Relaxed crystal structures

ThNi7 (P-3m1), relaxed in r2SCAN:
{"group": "P-3m1", "cell": {"a": 8.357, "c": 11.968}, "sites": [["Th", "1a", 0, 0, 0], ["Th", "2d", "1/3", "2/3", 0.9957], ["Th", "2c", 0, 0, 0.3344], ["Th", "2d", "1/3", "2/3", 0.672], ["Ni", "2d", "1/3", "2/3", 0.2384], ["Ni", "2d", "1/3", "2/3", 0.4348], ["Ni", "6g", 0.329, 0, 0], ["Ni", "12j", 0.625, 0.6695, 0.3344], ["Ni", "3f", 0.5, 0, 0.5], ["Ni", "6i", 0.1665, 0.8335, 0.5129], ["Ni", "6i", 0.167, 0.833, 0.1648], ["Ni", "6i", 0.4987, 0.5013, 0.1644], ["Ni", "6i", 0.8341, 0.1659, 0.1761]]}

Y3Ni25 (P-3m1), relaxed in r2SCAN:
{"group": "P-3m1", "cell": {"a": 8.227, "c": 11.866}, "sites": [["Y", "2d", "1/3", "2/3", 0.9926], ["Y", "2c", 0, 0, 0.3338], ["Y", "2d", "1/3", "2/3", 0.6751], ["Ni", "1a", 0, 0, 0], ["Ni", "2d", "1/3", "2/3", 0.2352], ["Ni", "2d", "1/3", "2/3", 0.4329], ["Ni", "6g", 0.3034, 0, 0], ["Ni", "12j", 0.6252, 0.6678, 0.333], ["Ni", "3f", 0.5, 0, 0.5], ["Ni", "6i", 0.1666, 0.8334, 0.5126], ["Ni", "6i", 0.1652, 0.8348, 0.1643], ["Ni", "6i", 0.4989, 0.5011, 0.1565], ["Ni", "6i", 0.8337, 0.1663, 0.1766]]}

NiCu2N (P4/mmm), relaxed in r2SCAN:
{"group": "P4/mmm", "cell": {"a": 3.818, "c": 3.617}, "sites": [["N", "1a", 0, 0, 0], ["Ni", "1b", 0, 0, 0.5], ["Cu", "2f", 0, 0.5, 0]]}

CoNi6N (R-3), relaxed in r2SCAN:
{"group": "R-3", "cell": {"a": 6.712, "c": 6.255}, "sites": [["Co", "3a", 0, 0, 0], ["N", "3b", 0, 0, 0.5], ["Ni", "18f", 0.2449, 0.1892, 0.3285]]}

Lu3Ni25 (P3m1), relaxed in r2SCAN:
{"group": "P3m1", "cell": {"a": 8.163, "c": 11.837}, "sites": [["Lu", "1a", 0, 0, 0], ["Lu", "1a", 0, 0, 0.3185], ["Lu", "1b", "1/3", "2/3", 0.3325], ["Lu", "1b", "1/3", "2/3", 0.6517], ["Lu", "1c", "2/3", "1/3", 0.6611], ["Lu", "1c", "2/3", "1/3", 0.9914], ["Ni", "1a", 0, 0, 0.5608], ["Ni", "1a", 0, 0, 0.7595], ["Ni", "1b", "1/3", "2/3", 0.092], ["Ni", "1b", "1/3", "2/3", 0.893], ["Ni", "1c", "2/3", "1/3", 0.2469], ["Ni", "3d", 0.1668, 0.8332, 0.4798], ["Ni", "3d", 0.1668, 0.8332, 0.826], ["Ni", "3d", 0.1668, 0.8332, 0.1714], ["Ni", "3d", 0.4994, 0.5006, 0.505], ["Ni", "3d", 0.501, 0.499, 0.8131], ["Ni", "3d", 0.5016, 0.4984, 0.1607], ["Ni", "3d", 0.8337, 0.1663, 0.1484], ["Ni", "3d", 0.8333, 0.1667, 0.4915], ["Ni", "3d", 0.8327, 0.1673, 0.8395], ["Ni", "6e", 0.0388, 0.3727, 0.9931], ["Ni", "6e", 0.2947, 0.0005, 0.659], ["Ni", "6e", 0.369, 0.0357, 0.3267]]}

HfNi7 (Fm-3m), relaxed in r2SCAN:
{"group": "Fm-3m", "cell": {"a": 7.192}, "sites": [["Hf", "4a", 0, 0, 0], ["Ni", "4b", 0.5, 0.5, 0.5], ["Ni", "24d", 0, 0.25, 0.25]]}
